Relaxed surfaces of MgScCa2SiAlS8 (P21/m)

Miller indices refer to the conventional cell with roughly a = 6.2 Å, b = 7.8 Å, c = 13.4 Å, beta = 90.5°. A slab's termination, or an adsorbate's site, needn't be the most stable one. Unless it was free, the lattice is the bulk crystal's, which may come from another functional.

A (12-1) slab (8 Al, 16 Ca, 8 Mg, 64 S, 8 Sc and 8 Si atoms), relaxed in r2SCAN:
112
Lattice="14.4408 0 0 -5.0506 13.9342 0 0 0 28.1372" pbc="T T F"
S -1.597 5.592 7.642
S 3.075 10.184 8.049
S 6.689 8.768 8.225
S -0.566 9.208 8.159
S 9.147 0.595 8.574
Ca -1.645 11.677 8.675
S 0.311 13.369 8.732
S 1.729 0.085 8.766
Ca 0.445 4.53 8.878
Al -1.402 7.277 8.967
S 7.717 13.208 9.129
Al 4.815 9.459 9.244
Si 8.532 2.42 9.258
S 10.13 3.686 9.35
Sc 1.529 8.813 9.429
Mg 3.912 1.125 9.506
Mg 11.356 1.352 9.554
Sc 8.569 8.281 9.613
S 6.598 2.896 9.697
S 3.094 3.616 9.739
Ca 2.608 12.427 9.794
Si -0.026 0.344 9.896
S -0.802 2.372 9.942
Ca 5.295 5.425 10.044
S 11.033 7.688 10.164
S 0.334 6.766 10.423
S 3.797 7.717 10.37
S 7.643 6.492 10.996
S 4.948 10.966 10.951
S -2.109 11.097 11.317
S 8.647 9.872 11.491
S 1.564 10.291 11.46
Ca 10.089 5.303 11.681
Ca 7.195 12.321 11.72
Si 3.22 3.246 11.869
S 4.001 1.255 11.984
S -4.89 13.858 12.013
S 11.102 0.982 12.077
S 7.662 0.123 12.324
Sc 11.026 9.171 12.35
Sc 3.82 9.264 12.433
Mg 13.52 2.187 12.49
Mg 6.269 2.265 12.529
S 4.858 4.428 12.581
Al 7.902 8.039 12.643
Al -0.368 10.4 12.561
S 1.414 3.531 12.912
S 12.425 4.48 12.945
Si 9.277 1.271 13.102
S 8.544 3.298 13.081
Ca 0.265 6.149 13.141
Ca -2.486 13.123 13.246
S -1.218 8.524 13.52
S 9.753 7.338 13.655
S 6.006 8.403 13.698
S 2.605 7.444 13.83
S -0.247 11.793 14.307
S -3.648 10.834 14.439
S 7.046 11.898 14.483
S 3.576 10.712 14.617
Ca 4.844 6.114 14.891
Si 12.573 4.031 15.035
Ca 2.093 13.087 14.996
S 13.305 2.005 15.056
S 9.425 0.823 15.192
S 5.995 1.771 15.225
Al 8.896 11.198 15.494
S 2.551 0.875 15.556
Mg 1.14 3.037 15.608
Mg 8.33 3.116 15.647
Al 2.726 8.836 15.576
Sc -1.462 9.972 15.704
S -0.253 5.18 15.814
Sc 5.773 10.066 15.787
S 10.748 4.321 16.06
S 7.248 5.378 16.124
S 3.408 4.048 16.153
Si 4.189 2.056 16.268
Ca 9.604 6.915 16.417
Ca 11.76 0 16.456
S 8.152 9.365 16.646
S 0.794 8.945 16.677
S 4.467 8.139 16.821
S 9.156 12.745 17.141
S -2.59 8.271 17.186
S 2.024 12.47 17.714
S -1.439 11.52 17.767
S 5.766 11.549 17.973
Ca -2.936 13.812 18.093
S 8.21 2.93 18.196
Si 7.435 4.959 18.242
Ca -0.25 6.809 18.343
S 4.315 1.686 18.399
S 0.811 2.407 18.441
Sc 8.23 10.955 18.524
Mg 10.493 3.951 18.583
Mg 3.497 4.177 18.632
Sc 0.829 10.423 18.708
S 11.72 1.616 18.787
Si 13.317 2.882 18.88
Al -2.457 9.778 18.893
S 9.082 6.029 19.008
Al 3.76 11.959 19.171
Ca 6.964 0.772 19.259
S 5.679 5.217 19.372
S 2.047 5.867 19.405
Ca 4.003 7.559 19.462
S 12.702 4.708 19.563
S 10.11 10.468 19.912
S 2.924 10.028 19.978
S -0.717 9.052 20.088
S 3.955 13.645 20.495

A (111) slab (6 Al, 12 Ca, 6 Mg, 48 S, 6 Sc and 6 Si atoms), relaxed in r2SCAN with the first 40 atoms held:
84
Lattice="9.8693 0 0 3.812 14.403 0 0 0 29.2196" pbc="T T F"
S 8.104 11.941 11.789
Al 3.562 3.611 12.016
S 1.58 4.665 12.005
S 9.788 8.5 12.02
S 2.927 1.43 12.094
Sc 10.384 2.346 12.348
Mg 12.29 9.547 12.348
S 7.972 3.261 12.602
S 9.319 0.027 12.691
Al 7.337 1.081 12.68
S 4.923 10.595 12.676
S 6.607 7.154 12.907
Si 8.487 7.933 13.58
S 4.392 3.92 14.079
S 5.964 0.45 14.316
S 3.053 7.972 14.271
S 11.531 11.034 14.315
Ca 8.916 12.107 14.496
Sc 3.573 1.536 14.603
Ca 6.917 4.935 14.634
Mg 5.479 8.738 14.603
Ca 4.041 12.541 14.572
Ca 2.041 5.368 14.709
S 1.181 2.622 14.89
S 9.296 6.442 14.89
S 7.904 9.504 14.934
S 6.566 13.555 15.127
Si 12.34 9.543 15.625
S 4.351 10.322 16.298
Al 9.678 1.992 16.525
S 7.695 3.046 16.515
S 6.034 6.881 16.529
S 12.855 14.215 16.603
Sc 6.631 0.727 16.857
Mg 8.537 7.929 16.857
S 4.218 1.642 17.112
S 11.039 8.976 17.186
S 9.378 12.811 17.2
Al 7.395 13.865 17.19
S 2.853 5.535 17.417
S 3.214 10.079 7.253
S 10.102 8.772 8.411
Mg 5.065 10.554 8.533
Si 11.992 9.511 8.964
S 8.03 5.496 9.379
S 5.482 12.625 9.749
S 6.767 9.494 9.842
S 9.727 2.101 9.853
Ca 10.438 6.499 10.118
Ca 12.756 13.904 10.094
Sc 7.504 3.268 10.179
S 3.118 8.072 10.24
S 4.942 4.05 10.326
Ca 5.786 6.665 10.313
Mg 9.249 10.135 10.301
S 11.595 11.169 10.335
Ca 7.802 14.242 10.317
S 6.513 0.719 10.556
Si 6.242 11.131 11.165
Si 4.78 6.202 18.131
S 9.525 6.208 18.386
S 10.443 2.283 18.641
S 5.945 13.11 18.713
Mg 11.774 7.335 18.899
S 7.81 9.089 18.972
Ca 3.145 3.261 19.065
S 5.496 4.493 19.112
Ca 5.236 10.163 19.082
Sc 13.444 14.328 19.126
Ca 10.025 10.717 19.298
S 7.274 1.067 19.448
Ca 8.126 4.12 19.416
S 4.248 7.686 19.543
S 12.626 11.836 19.597
Si 8.857 7.428 20.067
Al 5.595 0.211 20.546
S 10.601 8.423 20.782
S 3.815 1.34 21.052
Sc 6.651 13.39 21.111
S 9.049 12.586 21.206
S 7.864 6.183 21.331
Al 3.876 12.235 21.404
S 4.252 14.373 21.622
S 5.658 11.124 21.818

A (110) slab (12 Al, 24 Ca, 12 Mg, 96 S, 12 Sc and 12 Si atoms), relaxed in r2SCAN:
168
Lattice="16.7341 0 0 -5.1618 15.9904 0 0 0 29.5749" pbc="T T F"
S 2.122 0.847 7.296
S 1.34 12.804 7.408
S -2.493 9.897 7.571
S 3.8 5.362 7.689
Mg 2.764 3.079 7.996
Sc -0.563 11.419 7.963
S 14.878 0.992 8.718
S 9.134 4.999 8.726
S -1.017 6.478 8.699
S 4.004 8.75 8.839
S 4.479 14.54 8.828
Ca -1.049 15.665 8.76
Ca 6.493 4.254 8.939
S 10.061 10.288 8.865
Ca 12.434 11.594 8.852
Ca 9.855 7.544 9.054
S -1.939 13.066 9.17
Al 2.49 13.554 9.161
Mg 0.747 0.728 9.281
Si 3.863 6.699 9.329
S 4.647 2.296 9.428
Al 13.921 5.633 9.464
Si 9.646 15.193 9.627
Sc -2.09 8.65 9.701
S 10.888 1.928 9.821
S 6.917 11.095 9.836
S 12.419 7.156 9.914
S 11.411 14.189 9.854
S 1.294 3.123 10.006
S -0.023 10.14 10.001
S 1.387 15.293 10.182
Sc 8.921 0.461 10.257
S 5.705 6.313 10.401
Mg 6.003 8.861 10.382
Al 9.655 3.683 10.465
Si 8.797 10.461 10.573
Si 3.084 2.296 10.888
S 2.4 6.608 10.936
Al -1.458 11.685 10.907
S 8.114 14.692 10.891
S 7.714 2.639 10.955
S 2.84 12.219 10.998
Ca 5.493 13.102 11.031
S 2.6 0.241 11.12
S 14.015 4.192 11.063
S 8.398 8.412 11.147
Ca 2.451 9.45 11.137
S -3.303 10.463 11.134
Ca 13.215 1.564 11.219
Ca -0.023 5.276 11.211
S -1.699 7.399 12.192
S 9.609 11.53 12.233
S 15.75 0.803 12.41
S 10.448 4.779 12.353
Sc 12.711 6.098 12.384
Sc 1.742 14.074 12.392
Mg 10.196 14.154 12.445
S 4.159 15.246 12.436
S 3.78 3.413 12.524
Mg 4.364 6.09 12.5
S 4.797 8.835 12.581
S -0.595 12.857 12.558
Ca 6.347 2.685 13.431
Ca 8.847 6.953 13.509
Ca 12.037 10.672 13.501
S 11.489 7.966 13.579
S 1.014 9.569 13.601
S 12.001 1.558 13.733
S 0.156 3.964 13.695
S 6.021 11.977 13.703
S 12.271 13.467 13.687
Ca -2.07 15.025 13.651
S 0.599 15.975 13.745
S 6.507 5.478 13.776
Si -0.19 1.877 14.028
Al -0.949 8.534 13.972
Al 10.055 0.52 14.117
Si 5.668 9.92 14.153
S 13.089 5.062 14.697
S 9.1 14.077 14.745
S 1.735 1.202 14.766
Mg 2.555 3.643 14.787
Sc 10.922 3.643 14.787
S 3.375 6.084 14.808
S 7.583 9.199 14.83
S -2.209 10.24 14.824
Sc -0.026 11.638 14.787
Mg 8.341 11.638 14.787
S 2.157 13.037 14.751
S 8.755 2.224 14.878
Si 11.014 13.356 15.422
Si 5.3 5.409 15.547
Al 11.789 6.766 15.457
Al 0.897 14.742 15.602
S 15.337 1.808 15.799
S 9.843 5.728 15.842
S -0.651 7.301 15.83
S 4.954 3.321 15.88
Ca 2.018 8.251 15.924
S 4.411 9.809 15.888
S 10.661 11.3 15.872
S -1.066 13.708 15.974
S 5.193 15.31 15.996
Ca 12.997 0.333 16.066
Ca -1.237 4.601 16.144
Ca 4.646 12.604 16.074
S 0.544 10.419 17.016
S 11.886 14.441 16.994
Mg 0.745 1.195 17.075
S 1.33 3.873 17.051
S 12.523 8.03 17.138
Mg 6.487 9.123 17.13
Sc 9.133 1.188 17.191
S 11.396 2.506 17.222
S 6.094 6.483 17.165
Sc -1.794 9.202 17.183
S 7.073 11.746 17.342
S 1.647 15.877 17.383
Ca 5.133 2.01 18.364
Ca 8.629 5.722 18.356
S 3.251 12.813 18.441
Ca -2.503 13.826 18.438
S 8.284 14.864 18.428
S 7.829 3.094 18.512
S 2.51 7.045 18.455
Ca 11.189 10.174 18.544
S 2.71 0.678 18.639
S 14.13 4.647 18.62
S -2.892 11.058 18.577
Si 2.026 4.99 18.687
S 8.568 8.584 18.684
Al 1.406 11.591 18.668
Si 7.886 12.815 19.001
Al 12.189 3.603 19.11
S 16.139 0.973 19.174
Mg 10.679 14.415 19.193
Sc 12.923 6.825 19.318
S -1.439 7.983 19.392
S 3.816 4.163 19.569
S -0.028 13.136 19.574
S 9.425 0.13 19.661
S 5.271 9.088 19.721
S 9.766 12.181 19.739
S 10.956 5.358 19.754
Si 7.036 8.084 19.948
Sc 2.038 14.626 19.874
Al 7.923 1.652 20.111
S 0.463 4.99 20.147
Si 1.247 0.586 20.246
Mg 4.363 6.558 20.294
Al -2.542 9.722 20.414
S 1.887 10.21 20.405
Ca 6.827 15.732 20.521
Ca 15.351 3.032 20.636
S 12.204 8.737 20.747
Ca 4.248 11.682 20.723
S 6.621 12.989 20.709
S -4.056 14.526 20.736
S 12.71 2.287 20.849
Ca 0.997 7.611 20.815
S 6.127 0.807 20.876
S 6.966 6.294 20.857
Mg 2.346 4.206 21.578
Sc 0.511 11.857 21.612
S 1.31 1.923 21.885
S 2.441 13.379 22.004
S -1.391 10.472 22.166
S 2.988 6.439 22.279
